Relaxed structures from a DFT study of C2H2 adsorbed on Al-terminated θ-CuAl2(001)

They can include metastable forms and reference structures, such as a clean host or a free molecule. Learned potentials proposed many of the starting structures, and made any amorphous part.

A slab (Al64C2Cu24H2), relaxed in rev-vdW-DF2 with the first 48 atoms held:
92
Lattice="12.0884 0 0 0 12.0884 0 0 0 22.5" pbc="T T F"
Al 3.979 0.957 6
Al 10.023 0.957 6
Al 0.957 2.065 6
Al 7.001 2.065 6
Al 5.088 3.979 6
Al 11.132 3.979 6
Al 2.065 5.088 6
Al 8.11 5.088 6
Al 3.979 7.001 6
Al 10.023 7.001 6
Al 0.957 8.11 6
Al 7.001 8.11 6
Al 5.088 10.023 6
Al 11.132 10.023 6
Al 2.065 11.132 6
Al 8.11 11.132 6
Cu 0 0 7.218
Cu 6.044 0 7.218
Cu 3.022 3.022 7.218
Cu 9.066 3.022 7.218
Cu 0 6.044 7.218
Cu 6.044 6.044 7.218
Cu 3.022 9.066 7.218
Cu 9.066 9.066 7.218
Al 2.065 0.957 8.435
Al 8.11 0.957 8.435
Al 5.088 2.065 8.435
Al 11.132 2.065 8.435
Al 0.957 3.979 8.435
Al 7.001 3.979 8.435
Al 3.979 5.088 8.435
Al 10.023 5.088 8.435
Al 2.065 7.001 8.435
Al 8.11 7.001 8.435
Al 5.088 8.11 8.435
Al 11.132 8.11 8.435
Al 0.957 10.023 8.435
Al 7.001 10.023 8.435
Al 3.979 11.132 8.435
Al 10.023 11.132 8.435
Cu 0 0 9.653
Cu 6.044 0 9.653
Cu 3.022 3.022 9.653
Cu 9.066 3.022 9.653
Cu 0 6.044 9.653
Cu 6.044 6.044 9.653
Cu 3.022 9.066 9.653
Cu 9.066 9.066 9.653
Al 3.977 0.939 10.805
Al 10.033 0.949 10.823
Al 0.966 2.06 10.848
Al 6.986 2.069 10.816
Al 5.099 3.96 10.813
Al 11.155 3.963 10.803
Al 2.088 5.099 10.821
Al 8.134 5.088 10.814
Al 3.983 6.996 10.782
Al 10.024 6.996 10.822
Al 0.946 8.139 10.821
Al 6.958 8.119 10.837
Al 11.137 10.023 10.824
Al 2.091 11.143 10.806
Al 8.137 11.155 10.793
Al 5.064 10.032 10.9
Cu 0.035 0.012 12.138
Cu 6.053 0.009 12.098
Cu 3.011 3.015 12.127
Cu 9.067 3.013 12.116
Cu 6.079 6.017 12.117
Cu 0.025 6.071 12.122
Cu 3.042 9.084 12.12
Cu 9.03 9.066 12.158
Al 8.229 6.873 13.049
Al 2.235 0.817 13.071
Al 8.146 0.922 13.102
Al 5.069 2.046 13.134
Al 11.157 2.102 13.112
Al 6.947 3.89 13.088
Al 0.917 3.963 13.103
Al 10.085 5.045 13.139
Al 3.979 5.086 13.108
Al 2.125 6.977 13.089
Al 11.182 8.18 13.102
Al 0.971 10.023 13.127
Al 6.926 9.999 13.052
Al 10.015 11.165 13.119
Al 4.943 7.884 13.2
Al 4.078 11.062 13.391
C 5.83 9.021 14.605
C 5.283 10.296 14.796
H 6.492 8.588 15.374
H 5.563 10.855 15.706

A slab (Al64C2Cu24H2), relaxed in rev-vdW-DF2 with the first 48 atoms held:
92
Lattice="12.0884 0 0 0 12.0884 0 0 0 22.5" pbc="T T F"
Al 3.979 0.957 6
Al 10.023 0.957 6
Al 0.957 2.065 6
Al 7.001 2.065 6
Al 5.088 3.979 6
Al 11.132 3.979 6
Al 2.065 5.088 6
Al 8.11 5.088 6
Al 3.979 7.001 6
Al 10.023 7.001 6
Al 0.957 8.11 6
Al 7.001 8.11 6
Al 5.088 10.023 6
Al 11.132 10.023 6
Al 2.065 11.132 6
Al 8.11 11.132 6
Cu 0 0 7.218
Cu 6.044 0 7.218
Cu 3.022 3.022 7.218
Cu 9.066 3.022 7.218
Cu 0 6.044 7.218
Cu 6.044 6.044 7.218
Cu 3.022 9.066 7.218
Cu 9.066 9.066 7.218
Al 2.065 0.957 8.435
Al 8.11 0.957 8.435
Al 5.088 2.065 8.435
Al 11.132 2.065 8.435
Al 0.957 3.979 8.435
Al 7.001 3.979 8.435
Al 3.979 5.088 8.435
Al 10.023 5.088 8.435
Al 2.065 7.001 8.435
Al 8.11 7.001 8.435
Al 5.088 8.11 8.435
Al 11.132 8.11 8.435
Al 0.957 10.023 8.435
Al 7.001 10.023 8.435
Al 3.979 11.132 8.435
Al 10.023 11.132 8.435
Cu 0 0 9.653
Cu 6.044 0 9.653
Cu 3.022 3.022 9.653
Cu 9.066 3.022 9.653
Cu 0 6.044 9.653
Cu 6.044 6.044 9.653
Cu 3.022 9.066 9.653
Cu 9.066 9.066 9.653
Al 3.95 0.946 10.821
Al 10.028 0.966 10.848
Al 0.945 2.09 10.807
Al 6.989 2.088 10.822
Al 5.093 3.983 10.781
Al 11.149 3.977 10.805
Al 8.129 5.099 10.813
Al 3.97 6.959 10.838
Al 10.02 6.986 10.816
Al 0.934 8.137 10.792
Al 7 8.134 10.814
Al 5.092 10.024 10.823
Al 11.14 10.033 10.823
Al 2.066 11.137 10.824
Al 8.125 11.155 10.802
Al 2.056 5.064 10.9
Cu 6.017 0.026 12.122
Cu 12.077 0.035 12.138
Cu 3.004 3.042 12.12
Cu 9.073 3.011 12.128
Cu 6.072 6.08 12.117
Cu 12.079 6.052 12.098
Cu 9.076 9.066 12.116
Cu 3.022 9.031 12.157
Al 5.217 8.23 13.049
Al 8.125 0.916 13.102
Al 2.065 0.971 13.128
Al 5.112 2.127 13.089
Al 11.271 2.234 13.072
Al 7.003 3.98 13.11
Al 10.043 5.068 13.135
Al 2.087 6.927 13.052
Al 8.199 6.947 13.088
Al 11.167 8.144 13.102
Al 0.923 10.014 13.117
Al 7.045 10.087 13.139
Al 3.908 11.182 13.101
Al 9.987 11.157 13.112
Al 4.204 4.943 13.198
Al 1.025 4.076 13.392
C 3.064 5.83 14.604
C 1.794 5.276 14.801
H 3.499 6.493 15.371
H 1.238 5.55 15.714

A slab (Al64C2Cu24H2), relaxed in rev-vdW-DF2 with the first 48 atoms held:
92
Lattice="12.0884 0 0 0 12.0884 0 0 0 22.5" pbc="T T F"
Al 3.979 0.957 6
Al 10.023 0.957 6
Al 0.957 2.065 6
Al 7.001 2.065 6
Al 5.088 3.979 6
Al 11.132 3.979 6
Al 2.065 5.088 6
Al 8.11 5.088 6
Al 3.979 7.001 6
Al 10.023 7.001 6
Al 0.957 8.11 6
Al 7.001 8.11 6
Al 5.088 10.023 6
Al 11.132 10.023 6
Al 2.065 11.132 6
Al 8.11 11.132 6
Cu 0 0 7.218
Cu 6.044 0 7.218
Cu 3.022 3.022 7.218
Cu 9.066 3.022 7.218
Cu 0 6.044 7.218
Cu 6.044 6.044 7.218
Cu 3.022 9.066 7.218
Cu 9.066 9.066 7.218
Al 2.065 0.957 8.435
Al 8.11 0.957 8.435
Al 5.088 2.065 8.435
Al 11.132 2.065 8.435
Al 0.957 3.979 8.435
Al 7.001 3.979 8.435
Al 3.979 5.088 8.435
Al 10.023 5.088 8.435
Al 2.065 7.001 8.435
Al 8.11 7.001 8.435
Al 5.088 8.11 8.435
Al 11.132 8.11 8.435
Al 0.957 10.023 8.435
Al 7.001 10.023 8.435
Al 3.979 11.132 8.435
Al 10.023 11.132 8.435
Cu 0 0 9.653
Cu 6.044 0 9.653
Cu 3.022 3.022 9.653
Cu 9.066 3.022 9.653
Cu 0 6.044 9.653
Cu 6.044 6.044 9.653
Cu 3.022 9.066 9.653
Cu 9.066 9.066 9.653
Al 10.006 0.951 10.817
Al 0.936 2.079 10.776
Al 6.982 2.075 10.804
Al 5.097 3.96 10.805
Al 11.133 3.965 10.822
Al 2.092 5.089 10.821
Al 8.102 5.08 10.845
Al 3.973 6.984 10.817
Al 10.004 6.982 10.801
Al 0.941 8.104 10.821
Al 6.988 8.111 10.822
Al 5.101 10.002 10.776
Al 11.126 10.007 10.821
Al 2.089 11.156 10.829
Al 8.111 11.158 10.821
Al 3.993 0.972 10.92
Cu 6.03 0.015 12.109
Cu 3.038 3.008 12.109
Cu 9.053 3.035 12.129
Cu 0.021 6.019 12.121
Cu 6.057 6.03 12.13
Cu 2.994 9.063 12.139
Cu 9.041 9.086 12.122
Cu 12.084 12.059 12.139
Al 0.815 9.882 13.05
Al 2.003 0.991 13.1
Al 11.141 2.076 13.111
Al 6.864 3.842 13.07
Al 0.936 3.912 13.092
Al 10.006 5.127 13.104
Al 2.152 6.904 13.087
Al 8.15 6.982 13.104
Al 11.061 8.039 13.149
Al 5.099 8.119 13.111
Al 6.934 10.003 13.093
Al 4.01 11.075 13.097
Al 9.925 11.218 13.087
Al 8.061 0.995 13.152
Al 4.017 5.039 13.152
Al 5.028 2.006 13.416
C 3.144 0.126 14.604
C 4.107 1.076 14.933
H 2.605 11.672 15.399
H 4.312 1.265 16.001

A slab (Al64C2Cu24H2), relaxed in rev-vdW-DF2 with the first 48 atoms held:
92
Lattice="12.0884 0 0 0 12.0884 0 0 0 22.5" pbc="T T F"
Al 3.979 0.957 6
Al 10.023 0.957 6
Al 0.957 2.065 6
Al 7.001 2.065 6
Al 5.088 3.979 6
Al 11.132 3.979 6
Al 2.065 5.088 6
Al 8.11 5.088 6
Al 3.979 7.001 6
Al 10.023 7.001 6
Al 0.957 8.11 6
Al 7.001 8.11 6
Al 5.088 10.023 6
Al 11.132 10.023 6
Al 2.065 11.132 6
Al 8.11 11.132 6
Cu 0 0 7.218
Cu 6.044 0 7.218
Cu 3.022 3.022 7.218
Cu 9.066 3.022 7.218
Cu 0 6.044 7.218
Cu 6.044 6.044 7.218
Cu 3.022 9.066 7.218
Cu 9.066 9.066 7.218
Al 2.065 0.957 8.435
Al 8.11 0.957 8.435
Al 5.088 2.065 8.435
Al 11.132 2.065 8.435
Al 0.957 3.979 8.435
Al 7.001 3.979 8.435
Al 3.979 5.088 8.435
Al 10.023 5.088 8.435
Al 2.065 7.001 8.435
Al 8.11 7.001 8.435
Al 5.088 8.11 8.435
Al 11.132 8.11 8.435
Al 0.957 10.023 8.435
Al 7.001 10.023 8.435
Al 3.979 11.132 8.435
Al 10.023 11.132 8.435
Cu 0 0 9.653
Cu 6.044 0 9.653
Cu 3.022 3.022 9.653
Cu 9.066 3.022 9.653
Cu 0 6.044 9.653
Cu 6.044 6.044 9.653
Cu 3.022 9.066 9.653
Cu 9.066 9.066 9.653
Al 10.008 0.95 10.822
Al 3.99 0.964 10.794
Al 0.932 2.087 10.794
Al 11.131 3.973 10.817
Al 2.086 5.088 10.787
Al 8.102 5.077 10.793
Al 3.978 6.98 10.787
Al 10.013 6.976 10.819
Al 6.98 8.134 10.794
Al 5.094 10.023 10.816
Al 11.16 9.994 10.804
Al 2.091 11.142 10.819
Al 8.116 11.146 10.822
Al 6.963 2.103 10.871
Al 5.091 3.975 10.879
Al 0.971 8.095 10.877
Cu 6.047 0.034 12.15
Cu 3.01 3.021 12.089
Cu 6.044 6.056 12.089
Cu 9.068 9.062 12.108
Cu 0.004 12.086 12.108
Cu 9.033 3.019 12.15
Cu 0.056 6.05 12.158
Cu 3.016 9.01 12.158
Al 2.048 0.929 13.078
Al 8.196 0.87 13.089
Al 11.154 2.081 13.112
Al 0.928 3.932 13.102
Al 10.034 5.134 13.099
Al 2.372 6.694 13.074
Al 8.135 7.017 13.079
Al 5.136 8.139 13.103
Al 11.156 8.145 13.114
Al 0.921 9.997 13.113
Al 6.985 10.002 13.112
Al 3.934 11.119 13.099
Al 10.039 11.115 13.118
Al 4.75 1.749 13.329
Al 7.311 4.31 13.324
Al 4.27 4.795 13.388
C 5.036 3.041 14.809
C 6.019 4.026 14.805
H 4.36 2.994 15.681
H 6.07 4.706 15.674

A slab (Al64C2Cu24H2), relaxed in rev-vdW-DF2 with the first 48 atoms held:
92
Lattice="12.0884 0 0 0 12.0884 0 0 0 22.5" pbc="T T F"
Al 3.979 0.957 6
Al 10.023 0.957 6
Al 0.957 2.065 6
Al 7.001 2.065 6
Al 5.088 3.979 6
Al 11.132 3.979 6
Al 2.065 5.088 6
Al 8.11 5.088 6
Al 3.979 7.001 6
Al 10.023 7.001 6
Al 0.957 8.11 6
Al 7.001 8.11 6
Al 5.088 10.023 6
Al 11.132 10.023 6
Al 2.065 11.132 6
Al 8.11 11.132 6
Cu 0 0 7.218
Cu 6.044 0 7.218
Cu 3.022 3.022 7.218
Cu 9.066 3.022 7.218
Cu 0 6.044 7.218
Cu 6.044 6.044 7.218
Cu 3.022 9.066 7.218
Cu 9.066 9.066 7.218
Al 2.065 0.957 8.435
Al 8.11 0.957 8.435
Al 5.088 2.065 8.435
Al 11.132 2.065 8.435
Al 0.957 3.979 8.435
Al 7.001 3.979 8.435
Al 3.979 5.088 8.435
Al 10.023 5.088 8.435
Al 2.065 7.001 8.435
Al 8.11 7.001 8.435
Al 5.088 8.11 8.435
Al 11.132 8.11 8.435
Al 0.957 10.023 8.435
Al 7.001 10.023 8.435
Al 3.979 11.132 8.435
Al 10.023 11.132 8.435
Cu 0 0 9.653
Cu 6.044 0 9.653
Cu 3.022 3.022 9.653
Cu 9.066 3.022 9.653
Cu 0 6.044 9.653
Cu 6.044 6.044 9.653
Cu 3.022 9.066 9.653
Cu 9.066 9.066 9.653
Al 3.99 0.932 10.777
Al 10.036 0.969 10.81
Al 7.001 2.097 10.783
Al 5.087 3.947 10.783
Al 2.052 5.075 10.81
Al 8.099 5.112 10.777
Al 3.969 6.988 10.789
Al 9.984 7.02 10.784
Al 0.951 8.122 10.819
Al 11.138 10.01 10.818
Al 2.104 11.112 10.783
Al 8.119 11.144 10.789
Al 0.961 2.055 10.873
Al 11.128 3.989 10.872
Al 6.985 8.101 10.867
Al 5.103 10.032 10.867
Cu 6.088 0.054 12.067
Cu 5.999 5.991 12.066
Cu 0.091 0.002 12.153
Cu 3.002 2.922 12.15
Cu 9.087 3.121 12.15
Cu 11.997 6.042 12.153
Cu 3.106 9.041 12.167
Cu 8.982 9.09 12.167
Al 2.488 0.53 13.079
Al 8.187 1.045 13.086
Al 5.122 2.075 13.13
Al 11.168 2.086 13.135
Al 0.92 3.958 13.135
Al 6.971 3.975 13.133
Al 3.902 4.998 13.086
Al 9.601 5.513 13.079
Al 2.012 6.928 13.101
Al 11.13 8.168 13.108
Al 0.96 9.966 13.109
Al 10.076 11.202 13.101
Al 4.703 7.619 13.428
Al 7.385 10.512 13.427
Al 7.574 7.4 13.53
Al 4.514 10.729 13.531
C 6.088 8.309 14.69
C 6 9.821 14.689
H 6.047 7.853 15.695
H 6.042 10.278 15.694
